Relaxed structures from a DFT study of one H2O molecule on free-standing graphene with a six-atom hole (one ring) whose 6 rim atoms are replaced by N

They can include metastable forms, forms that only their symmetry keeps from distorting, and reference structures, such as a clean host or a free molecule. Many lattices were held, and may come from another functional. Learned potentials proposed many of the starting structures, and made any amorphous part.

A sheet (60 C, 2 H, 6 N and 1 O atoms), relaxed in r2SCAN+rVV10:
69
Lattice="14.7365 0 0 -7.3683 12.7622 0 0 0 14" pbc="T T F"
C 3.616 0.743 6.187
C 6.131 0.707 6.208
C 8.605 0.707 6.207
C 11.121 0.743 6.185
N 2.457 1.421 6.175
C 4.886 1.411 6.205
C 7.368 1.411 6.209
C 9.85 1.412 6.202
N 12.279 1.421 6.174
N -0.001 2.839 6.217
C 2.453 2.762 6.2
C 4.898 2.828 6.21
C 7.368 2.837 6.211
C 9.838 2.828 6.206
C 12.283 2.763 6.196
C -1.168 3.505 6.206
C 1.166 3.504 6.209
C 3.667 3.527 6.212
C 6.138 3.544 6.213
C 8.598 3.544 6.21
C 11.069 3.527 6.206
C -1.221 4.938 6.207
C 1.22 4.938 6.21
C 3.678 4.957 6.215
C 6.141 4.962 6.215
C 8.595 4.962 6.212
C 11.058 4.957 6.209
C -2.454 5.664 6.208
C 0 5.656 6.211
C 2.453 5.664 6.213
C 4.906 5.676 6.215
C 7.368 5.674 6.214
C 9.83 5.676 6.21
C -2.462 7.086 6.21
C 0 7.088 6.213
C 2.462 7.086 6.215
C 4.914 7.099 6.213
C 7.368 7.107 6.212
C 9.822 7.099 6.209
C -3.69 7.805 6.21
C -1.227 7.8 6.211
C 1.227 7.8 6.214
C 3.689 7.805 6.215
C 6.147 7.824 6.211
C 8.589 7.824 6.208
C -3.702 9.235 6.208
C -1.23 9.218 6.21
C 1.23 9.218 6.212
C 3.701 9.235 6.211
C 6.201 9.258 6.21
C 8.535 9.257 6.209
C -2.471 9.935 6.206
C 0 9.925 6.21
C 2.47 9.935 6.209
N 7.368 9.924 6.221
C -4.915 10 6.2
C 4.915 10 6.2
N -4.911 11.341 6.178
N 4.91 11.341 6.175
C -2.483 11.351 6.203
C 0 11.351 6.209
C 2.482 11.351 6.204
C -3.753 12.019 6.187
C 3.752 12.019 6.186
C -1.237 12.055 6.207
C 1.237 12.055 6.207
H -0.039 0.763 7.208
H 7.393 12.016 7.227
O 14.725 0.016 7.826

A sheet (60 C, 2 H, 6 N and 1 O atoms), relaxed in r2SCAN+rVV10:
69
Lattice="14.7365 0 0 -7.3683 12.7622 0 0 0 14" pbc="T T F"
C 3.676 0.698 7.003
C 6.139 0.697 7.005
C 8.597 0.697 7.005
C 11.06 0.699 7.004
H 1.605 0.957 7.001
H 13.132 0.959 7.001
N 2.524 1.425 7.002
C 4.906 1.4 7.004
C 7.368 1.41 7.005
C 9.829 1.4 7.005
N 12.212 1.426 7.003
O -0.002 1.536 6.995
C 2.459 2.799 7.002
C 4.91 2.826 7.004
C 7.368 2.829 7.005
C 9.826 2.826 7.004
C 12.278 2.798 7.002
N 0 2.856 6.999
C -1.218 3.517 7.002
C 1.219 3.517 7.001
C 3.676 3.537 7.003
C 6.135 3.539 7.004
C 8.6 3.539 7.004
C 11.059 3.538 7.004
C -1.228 4.947 7.003
C 1.229 4.947 7.003
C 3.682 4.958 7.003
C 6.14 4.966 7.004
C 8.596 4.966 7.004
C 11.054 4.958 7.004
C -2.454 5.664 7.004
C 0 5.66 7.003
C 2.455 5.664 7.003
C 4.913 5.678 7.004
C 7.367 5.678 7.004
C 9.822 5.678 7.004
C -2.461 7.092 7.004
C 0.001 7.081 7.004
C 2.462 7.092 7.004
C 4.919 7.102 7.004
C 7.368 7.108 7.004
C 9.817 7.103 7.004
C -3.692 7.811 7.004
C -1.23 7.794 7.004
C 1.231 7.794 7.004
C 3.692 7.81 7.004
C 6.145 7.828 7.004
C 8.59 7.827 7.004
C -3.703 9.236 7.005
C -1.23 9.213 7.005
C 1.231 9.213 7.005
C 3.704 9.236 7.005
C 6.202 9.264 7.004
C 8.533 9.265 7.004
C -2.464 9.925 7.005
C 0 9.919 7.005
C 2.464 9.925 7.005
N 7.368 9.93 7.005
C -4.921 10.01 7.004
C 4.92 10.009 7.005
C -2.463 11.341 7.005
C 0.001 11.337 7.005
C 2.465 11.34 7.005
N -4.906 11.352 7.004
N 4.908 11.353 7.004
C -3.725 12.011 7.004
C -1.231 12.044 7.005
C 1.231 12.044 7.005
C 3.726 12.011 7.004

A sheet (60 C, 2 H, 6 N and 1 O atoms), relaxed in r2SCAN+rVV10:
69
Lattice="14.7365 0 0 -7.3683 12.7622 0 0 0 14" pbc="T T F"
C 3.614 0.746 6.184
C 6.129 0.71 6.204
C 8.603 0.71 6.203
C 11.119 0.746 6.183
N 2.456 1.425 6.173
C 4.884 1.415 6.2
C 7.366 1.414 6.205
C 9.848 1.415 6.199
N 12.277 1.424 6.171
N -0.002 2.841 6.215
C 2.451 2.766 6.196
C 4.896 2.831 6.203
C 7.366 2.84 6.206
C 9.837 2.831 6.203
C 12.281 2.765 6.194
C -1.169 3.508 6.204
C 1.165 3.508 6.205
C 3.665 3.531 6.204
C 6.136 3.547 6.206
C 8.596 3.547 6.206
C 11.068 3.53 6.204
C -1.223 4.941 6.203
C 1.219 4.941 6.203
C 3.676 4.961 6.206
C 6.139 4.966 6.207
C 8.593 4.966 6.207
C 11.056 4.961 6.206
C -2.456 5.667 6.204
C -0.002 5.659 6.205
C 2.452 5.667 6.204
C 4.904 5.679 6.206
C 7.366 5.677 6.207
C 9.828 5.679 6.206
C -2.464 7.09 6.206
C -0.002 7.091 6.207
C 2.46 7.09 6.206
C 4.912 7.102 6.204
C 7.366 7.11 6.205
C 9.82 7.102 6.204
C -3.692 7.808 6.206
C -1.229 7.803 6.206
C 1.225 7.803 6.206
C 3.687 7.808 6.206
C 6.145 7.827 6.203
C 8.587 7.828 6.203
C -3.704 9.238 6.204
C -1.232 9.222 6.205
C 1.228 9.222 6.205
C 3.699 9.238 6.204
C 6.199 9.261 6.205
C 8.533 9.261 6.205
C -2.473 9.938 6.203
C -0.002 9.928 6.205
C 2.468 9.938 6.203
N 7.366 9.927 6.216
C -4.917 10.003 6.195
C 4.913 10.003 6.195
N -4.913 11.345 6.173
N 4.908 11.344 6.173
C -2.484 11.354 6.2
C -0.002 11.355 6.205
C 2.48 11.354 6.199
C -3.755 12.023 6.184
C 3.75 12.022 6.183
C -1.239 12.059 6.203
C 1.235 12.059 6.203
H 0.012 0.768 7.218
H 7.352 12.019 7.222
O -0.003 0.014 7.829
